Relaxed structures from a DFT study of S on W's site at the 1/2⟨111⟩ edge dislocation in W (Im-3m)

They can include metastable forms and reference structures, such as a clean host or a free molecule. Learned potentials proposed many of the starting structures, and made any amorphous part.

The defect in the dipole's cell (SW608), relaxed in PBEsol with the first 426 atoms held:
609
Lattice="39.8148 0 0 0.4843 31.2347 -2.5757 0 0 7.7272" pbc="T T T"
W 19.298 15.622 -1.289
W 0.711 15.689 -1.291
W 3.355 15.82 -1.294
W 16.659 15.759 -1.286
W 6.01 15.929 -1.294
W 14.012 15.882 -1.284
W 8.679 15.984 -1.291
W 11.351 15.967 -1.287
W 0.592 20.234 -1.29
W 3.272 20.339 -1.292
W 16.762 20.297 -1.286
W 5.967 20.417 -1.292
W 11.377 20.444 -1.288
W 14.076 20.389 -1.286
W 8.672 20.455 -1.29
W 0.388 24.712 -1.285
W 3.152 24.807 -1.289
W 16.925 24.777 -1.291
W 5.909 24.88 -1.291
W 8.663 24.918 -1.29
W 11.415 24.911 -1.289
W 14.168 24.861 -1.289
W 19.92 29.047 -1.291
W 40.011 29.091 -1.287
W 3.028 29.21 -1.289
W 17.08 29.177 -1.29
W 5.849 29.31 -1.29
W 14.257 29.289 -1.29
W 8.653 29.368 -1.291
W 11.45 29.361 -1.29
W 5.374 9.097 -0.057
W 7.901 9.272 -0.063
W 0.574 0.068 -0.001
W 17.627 0.074 -0.002
W 3.426 0.197 -0.001
W 14.772 0.211 -0.003
W 6.273 0.311 -0.003
W 11.928 0.324 0
W 9.102 0.365 -0.002
W 26.237 4.12 -0.001
W 29.012 4.095 0
W 31.789 4.123 0.001
W 23.455 4.192 0
W 34.573 4.195 0
W 20.657 4.295 0.002
W 37.372 4.295 -0.003
W 0.37 4.408 -0.006
W 17.84 4.415 0.005
W 3.21 4.536 -0.01
W 14.991 4.553 0.006
W 6.105 4.687 -0.01
W 12.079 4.715 -0.001
W 9.093 4.819 0
W 23.569 8.638 -0.002
W 26.292 8.576 -0.002
W 29.019 8.553 -0.001
W 31.748 8.574 0.001
W 34.474 8.634 0.002
W 20.855 8.729 0.001
W 37.193 8.722 -0.002
W 18.154 8.838 0.008
W 39.901 8.827 -0.008
W 2.76 8.949 -0.023
W 15.489 8.968 0.026
W 10.375 9.293 0.041
W 37.052 13.234 0.002
W 21.007 13.252 -0.003
W 18.364 13.384 -0.001
W 39.701 13.363 0
W 2.523 13.502 -0.004
W 15.731 13.528 0.002
W 5.157 13.643 -0.005
W 7.801 13.742 -0.004
W 13.098 13.666 0.002
W 10.452 13.753 0
W 18.472 17.949 0.001
W 39.592 17.923 -0.003
W 2.43 18.047 -0.005
W 5.097 18.148 -0.005
W 15.82 18.071 0.002
W 7.779 18.21 -0.003
W 10.468 18.217 0
W 13.151 18.166 0.002
W 2.308 22.552 -0.002
W 5.031 22.632 -0.004
W 15.933 22.578 -0.001
W 7.758 22.681 -0.003
W 10.486 22.687 -0.001
W 13.212 22.651 0
W 18.875 26.91 -0.005
W 39.164 26.873 0.003
W 2.158 26.983 0
W 16.072 27.02 -0.002
W 4.952 27.076 -0.002
W 7.733 27.134 -0.003
W 10.508 27.145 -0.002
W 13.285 27.104 -0.001
W 21.919 31.124 0
W 36.119 31.087 -0.002
W 38.972 31.217 -0.001
W 12.895 9.13 0.063
W 7.845 6.914 1.249
W 25.276 1.925 1.288
W 30.875 1.887 1.288
W 22.458 2.027 1.288
W 33.685 1.962 1.288
W 36.509 2.071 1.286
W 19.623 2.152 1.289
W 39.346 2.193 1.285
W 2.385 2.325 1.284
W 16.77 2.29 1.288
W 13.895 2.44 1.286
W 5.261 2.468 1.286
W 8.141 2.579 1.282
W 11.014 2.568 1.288
W 28.098 6.325 1.287
W 30.85 6.332 1.288
W 22.591 6.436 1.289
W 25.346 6.362 1.287
W 33.605 6.383 1.288
W 19.829 6.534 1.292
W 36.365 6.465 1.286
W 17.058 6.646 1.3
W 39.13 6.564 1.281
W 2.091 6.674 1.271
W 4.908 6.789 1.259
W 14.248 6.765 1.31
W 11.331 6.902 1.325
W 25.418 10.831 1.284
W 28.12 10.79 1.286
W 30.826 10.796 1.288
W 33.528 10.847 1.29
W 22.728 10.913 1.284
W 36.219 10.936 1.29
W 20.054 11.022 1.287
W 38.894 11.047 1.287
W 17.401 11.149 1.293
W 1.731 11.175 1.279
W 4.355 11.326 1.27
W 14.775 11.3 1.302
W 6.958 11.479 1.267
W 9.565 11.543 1.288
W 12.173 11.461 1.306
W 20.178 15.576 1.285
W 38.766 15.598 1.287
W 1.592 15.734 1.284
W 17.539 15.714 1.289
W 14.896 15.844 1.292
W 4.239 15.86 1.281
W 12.24 15.945 1.29
W 6.899 15.955 1.283
W 9.57 15.986 1.287
W 1.483 20.271 1.284
W 17.653 20.261 1.288
W 4.169 20.369 1.283
W 6.868 20.435 1.285
W 12.278 20.431 1.289
W 14.973 20.361 1.29
W 9.574 20.457 1.287
W 1.309 24.746 1.289
W 17.845 24.745 1.283
W 4.072 24.835 1.286
W 15.086 24.836 1.286
W 6.828 24.898 1.285
W 9.58 24.921 1.286
W 12.332 24.899 1.287
W 38.115 29.006 1.289
W 1.141 29.131 1.288
W 18.025 29.135 1.285
W 3.97 29.246 1.286
W 6.786 29.336 1.285
W 12.383 29.343 1.285
W 15.196 29.255 1.286
W 9.586 29.374 1.285
W 3.644 8.994 2.544
W 6.228 9.16 2.504
W 8.746 9.3 2.54
W 18.579 0.028 2.575
W 1.525 0.112 2.575
W 4.377 0.238 2.574
W 15.724 0.166 2.573
W 7.218 0.338 2.571
W 12.874 0.291 2.574
W 10.042 0.362 2.574
W 27.163 4.106 2.575
W 29.937 4.099 2.576
W 32.716 4.143 2.576
W 24.384 4.164 2.575
W 35.505 4.226 2.575
W 21.591 4.258 2.577
W 38.308 4.331 2.572
W 1.313 4.449 2.568
W 18.781 4.373 2.579
W 15.946 4.505 2.583
W 4.167 4.583 2.566
W 7.089 4.737 2.574
W 13.058 4.661 2.581
W 10.076 4.81 2.566
W 24.476 8.614 2.573
W 27.2 8.563 2.574
W 29.928 8.555 2.576
W 32.656 8.59 2.577
W 21.758 8.696 2.575
W 35.381 8.661 2.577
W 19.052 8.8 2.581
W 38.098 8.755 2.572
W 0.982 8.865 2.564
W 16.375 8.921 2.593
W 13.754 9.07 2.625
W 11.222 9.255 2.642
W 21.891 13.211 2.572
W 35.28 13.158 2.579
W 19.244 13.339 2.574
W 37.936 13.276 2.577
W 0.766 13.408 2.574
W 16.608 13.479 2.577
W 3.401 13.55 2.571
W 13.976 13.623 2.578
W 6.037 13.683 2.571
W 11.336 13.732 2.577
W 8.685 13.758 2.573
W 0.66 17.966 2.572
W 16.705 18.033 2.577
W 3.317 18.084 2.57
W 14.043 18.138 2.578
W 5.99 18.174 2.571
W 8.675 18.219 2.573
W 11.364 18.205 2.576
W 0.498 22.487 2.577
W 16.838 22.548 2.574
W 3.215 22.581 2.572
W 14.12 22.63 2.576
W 5.939 22.653 2.572
W 8.667 22.688 2.573
W 11.395 22.68 2.575
W 40.102 26.911 2.577
W 3.09 27.016 2.574
W 17.005 26.986 2.572
W 5.88 27.1 2.573
W 8.658 27.144 2.573
W 11.433 27.137 2.574
W 14.212 27.08 2.574
W 37.07 31.13 2.574
W 20.015 31.216 2.575
W 3.022 6.712 3.841
W 5.87 6.835 3.829
W 5.223 11.382 3.842
W 7.826 11.514 3.846
W 26.212 1.9 3.864
W 31.81 1.906 3.864
W 23.399 1.989 3.863
W 34.625 1.996 3.863
W 20.57 2.109 3.864
W 37.454 2.111 3.861
W 0.48 2.236 3.86
W 17.724 2.243 3.864
W 3.342 2.372 3.86
W 14.856 2.39 3.862
W 6.223 2.512 3.862
W 11.973 2.532 3.86
W 9.099 2.584 3.859
W 26.263 6.345 3.862
W 29.015 6.322 3.863
W 31.768 6.345 3.864
W 23.51 6.408 3.863
W 34.524 6.407 3.863
W 20.75 6.499 3.866
W 37.286 6.497 3.86
W 0.238 6.599 3.854
W 17.984 6.607 3.872
W 15.193 6.724 3.884
W 8.96 6.919 3.85
W 12.319 6.864 3.899
W 26.318 10.813 3.861
W 29.022 10.786 3.862
W 31.728 10.808 3.864
W 23.624 10.882 3.859
W 34.427 10.874 3.866
W 20.943 10.983 3.861
W 37.113 10.971 3.865
W 18.283 11.105 3.866
W 39.78 11.088 3.86
W 2.609 11.222 3.852
W 15.648 11.246 3.874
W 13.041 11.413 3.883
W 10.437 11.53 3.874
W 39.646 15.643 3.862
W 18.419 15.668 3.863
W 2.473 15.778 3.858
W 15.778 15.802 3.867
W 5.124 15.897 3.857
W 13.127 15.916 3.867
W 7.788 15.974 3.86
W 10.46 15.981 3.864
W 2.377 20.306 3.859
W 15.868 20.331 3.865
W 5.068 20.395 3.859
W 7.77 20.447 3.861
W 13.178 20.412 3.865
W 10.476 20.453 3.863
W 2.231 24.778 3.863
W 16.005 24.808 3.861
W 4.99 24.859 3.861
W 7.746 24.911 3.861
W 10.498 24.919 3.862
W 13.25 24.882 3.862
W 39.063 29.049 3.864
W 18.971 29.092 3.86
W 2.086 29.171 3.863
W 16.137 29.217 3.861
W 4.91 29.28 3.861
W 13.319 29.319 3.861
W 7.72 29.356 3.861
W 10.518 29.371 3.861
W 16.676 0.12 5.149
W 5.325 0.277 5.149
W 13.822 0.253 5.149
W 8.161 0.356 5.148
W 36.438 4.259 5.149
W 39.246 4.369 5.146
W 2.259 4.491 5.142
W 5.133 4.634 5.141
W 11.078 4.768 5.137
W 25.384 8.593 5.149
W 39.001 8.79 5.146
W 1.873 8.905 5.135
W 4.513 9.043 5.108
W 7.064 9.223 5.073
W 22.777 13.173 5.147
W 20.125 13.295 5.148
W 1.645 13.455 5.149
W 4.278 13.598 5.146
W 6.918 13.717 5.147
W 1.544 18.008 5.147
W 4.206 18.118 5.146
W 6.884 18.195 5.147
W 17.742 22.515 5.148
W 4.122 22.608 5.147
W 6.848 22.669 5.148
W 17.939 26.949 5.147
W 6.806 27.119 5.148
W 9.583 27.148 5.149
W 15.141 27.052 5.149
W 39.438 0.025 5.15
W 2.475 0.155 5.151
W 10.984 0.347 5.151
W 25.311 4.14 5.151
W 28.088 4.098 5.151
W 30.863 4.108 5.152
W 22.524 4.224 5.152
W 33.644 4.167 5.151
W 19.72 4.334 5.154
W 16.896 4.459 5.158
W 14.028 4.606 5.156
W 8.095 4.783 5.159
W 28.11 8.556 5.15
W 30.838 8.562 5.152
W 33.565 8.611 5.153
W 22.663 8.666 5.15
W 36.287 8.69 5.151
W 19.952 8.763 5.154
W 17.263 8.878 5.163
W 14.616 9.017 5.187
W 12.057 9.2 5.225
W 9.556 9.3 5.156
W 36.167 13.195 5.154
W 38.819 13.319 5.152
W 17.486 13.431 5.151
W 14.854 13.577 5.154
W 12.218 13.703 5.154
W 9.568 13.762 5.15
W 17.589 17.992 5.153
W 14.932 18.106 5.154
W 9.572 18.221 5.15
W 12.259 18.189 5.153
W 1.403 22.52 5.151
W 15.027 22.606 5.151
W 9.577 22.69 5.15
W 12.304 22.668 5.151
W 1.223 26.947 5.152
W 4.022 27.047 5.15
W 12.358 27.123 5.15
W 20.968 31.17 5.151
W 38.021 31.173 5.15
W 32.746 1.932 6.439
W 24.338 1.955 6.439
W 35.567 2.032 6.438
W 21.515 2.067 6.44
W 18.675 2.197 6.44
W 38.399 2.151 6.436
W 1.431 2.28 6.436
W 15.814 2.339 6.439
W 4.301 2.42 6.437
W 12.933 2.49 6.436
W 7.182 2.55 6.436
W 10.057 2.582 6.439
W 27.181 6.332 6.438
W 29.933 6.325 6.439
W 24.428 6.383 6.439
W 32.686 6.362 6.44
W 35.444 6.435 6.438
W 21.671 6.467 6.441
W 38.208 6.53 6.435
W 1.163 6.636 6.426
W 18.907 6.569 6.446
W 3.961 6.749 6.413
W 6.849 6.882 6.393
W 27.219 10.799 6.437
W 29.924 10.788 6.439
W 32.629 10.825 6.441
W 21.835 10.947 6.436
W 24.52 10.855 6.435
W 35.324 10.903 6.442
W 38.005 11.008 6.439
W 0.849 11.131 6.433
W 19.167 11.063 6.44
W 16.523 11.196 6.447
W 3.483 11.273 6.424
W 6.089 11.435 6.417
W 8.694 11.537 6.429
W 37.886 15.553 6.44
W 16.128 6.685 6.456
W 13.293 6.811 6.466
W 10.273 6.922 6.451
W 13.906 11.357 6.457
W 11.304 11.501 6.455
W 27.309 19.713 -1.319
W 29.885 19.715 -1.269
W 32.477 19.825 -1.259
W 24.702 19.886 -1.312
W 35.088 19.982 -1.272
W 22.083 20.051 -1.302
W 37.735 20.117 -1.282
W 19.434 20.184 -1.292
W 25.331 24.405 -1.312
W 34.625 24.49 -1.258
W 22.479 24.556 -1.306
W 37.426 24.602 -1.275
W 19.696 24.673 -1.296
W 25.67 28.747 -1.284
W 28.543 28.658 -1.285
W 31.422 28.703 -1.289
W 34.3 28.826 -1.284
W 22.787 28.9 -1.288
W 37.165 28.961 -1.285
W 28.38 24.274 -1.248
W 31.758 24.352 -1.239
W 26.681 22.016 -0.118
W 29.025 13.02 -0.002
W 31.714 13.047 0.001
W 23.664 13.137 -0.006
W 26.337 13.053 -0.005
W 34.39 13.126 0.003
W 26.376 17.526 -0.013
W 29.027 17.469 -0.006
W 31.678 17.517 0.001
W 23.743 17.667 -0.011
W 34.311 17.654 0.004
W 21.113 17.815 -0.004
W 36.946 17.793 0.001
W 24.023 22.225 -0.047
W 34.004 22.209 0.04
W 36.69 22.339 0.016
W 21.354 22.367 -0.017
W 18.651 22.481 -0.006
W 39.401 22.451 0.005
W 27.536 26.461 0.022
W 30.527 26.486 -0.011
W 24.583 26.628 -0.007
W 33.467 26.611 0.014
W 36.336 26.75 0.01
W 21.709 26.781 -0.007
W 27.612 30.894 0.001
W 30.435 30.89 0.004
W 24.775 30.987 0.001
W 33.272 30.969 0.001
W 31.29 22.032 0.082
S 28.954 22.406 0.354
W 25.57 19.827 1.249
W 28.077 1.872 1.289
W 25.47 15.326 1.281
W 28.136 15.257 1.282
W 30.809 15.263 1.288
W 33.473 15.348 1.292
W 22.818 15.442 1.28
W 36.122 15.469 1.29
W 28.168 19.692 1.266
W 30.752 19.687 1.305
W 33.347 19.878 1.302
W 22.962 20.001 1.267
W 35.97 20.029 1.297
W 20.319 20.142 1.28
W 38.622 20.157 1.289
W 26.271 24.356 1.253
W 29.77 24.396 1.349
W 32.721 24.397 1.317
W 23.424 24.513 1.263
W 35.568 24.528 1.309
W 20.62 24.636 1.276
W 38.35 24.64 1.296
W 26.629 28.705 1.292
W 29.504 28.663 1.298
W 32.38 28.739 1.291
W 23.746 28.849 1.288
W 35.257 28.872 1.29
W 20.875 28.998 1.286
W 27.374 21.951 2.517
W 24.858 22.166 2.51
W 27.232 13.036 2.571
W 29.921 13.022 2.575
W 24.552 13.103 2.569
W 32.607 13.069 2.578
W 27.266 17.513 2.556
W 29.915 17.468 2.581
W 24.623 17.62 2.563
W 32.555 17.56 2.582
W 35.187 17.702 2.578
W 21.991 17.767 2.567
W 37.825 17.838 2.576
W 19.354 17.906 2.575
W 29.841 21.939 2.627
W 32.341 22.078 2.631
W 22.235 22.322 2.55
W 34.927 22.253 2.602
W 19.551 22.444 2.567
W 37.6 22.377 2.586
W 28.529 26.433 2.592
W 31.531 26.525 2.593
W 25.553 26.572 2.574
W 22.662 26.733 2.569
W 34.429 26.66 2.587
W 37.283 26.792 2.584
W 19.818 26.869 2.57
W 25.722 30.95 2.576
W 28.552 30.882 2.58
W 31.38 30.907 2.58
W 34.222 31.006 2.576
W 22.874 31.074 2.577
W 26.421 19.773 3.835
W 23.824 19.939 3.839
W 27.29 24.334 3.837
W 24.367 24.468 3.845
W 21.548 24.596 3.847
W 29.009 1.87 3.865
W 26.354 15.291 3.855
W 29.026 15.252 3.86
W 31.7 15.285 3.866
W 23.698 15.399 3.854
W 34.358 15.386 3.868
W 21.057 15.531 3.859
W 37.003 15.512 3.865
W 29.027 19.678 3.859
W 31.628 19.765 3.883
W 34.226 19.925 3.881
W 21.2 20.097 3.853
W 36.853 20.073 3.872
W 18.545 20.223 3.862
W 39.512 20.197 3.863
W 30.766 24.332 3.913
W 33.681 24.449 3.89
W 36.499 24.567 3.882
W 18.77 24.71 3.857
W 39.278 24.675 3.869
W 27.586 28.675 3.869
W 30.459 28.667 3.871
W 24.711 28.794 3.867
W 33.342 28.783 3.868
W 21.831 28.95 3.863
W 36.211 28.917 3.866
W 28.129 13.024 5.148
W 25.445 13.076 5.145
W 28.137 17.474 5.14
W 25.5 17.57 5.137
W 22.868 17.718 5.143
W 20.234 17.861 5.149
W 28.21 21.946 5.095
W 25.711 22.087 5.075
W 23.124 22.275 5.121
W 20.45 22.407 5.14
W 23.62 26.681 5.147
W 20.761 26.827 5.144
W 30.818 13.032 5.152
W 33.5 13.094 5.155
W 30.788 17.509 5.162
W 33.431 17.609 5.156
W 36.066 17.748 5.156
W 38.707 17.882 5.151
W 30.661 21.958 5.201
W 33.18 22.155 5.213
W 35.81 22.297 5.176
W 38.499 22.414 5.16
W 29.515 26.418 5.164
W 26.546 26.504 5.166
W 32.499 26.564 5.166
W 35.384 26.705 5.163
W 38.224 26.832 5.157
W 26.668 30.917 5.152
W 29.494 30.879 5.155
W 32.325 30.935 5.154
W 23.826 31.029 5.153
W 35.172 31.047 5.151
W 27.145 1.882 6.44
W 29.942 1.876 6.44
W 27.245 15.268 6.432
W 29.917 15.255 6.438
W 32.585 15.317 6.44
W 24.583 15.359 6.431
W 35.24 15.427 6.442
W 21.937 15.486 6.434
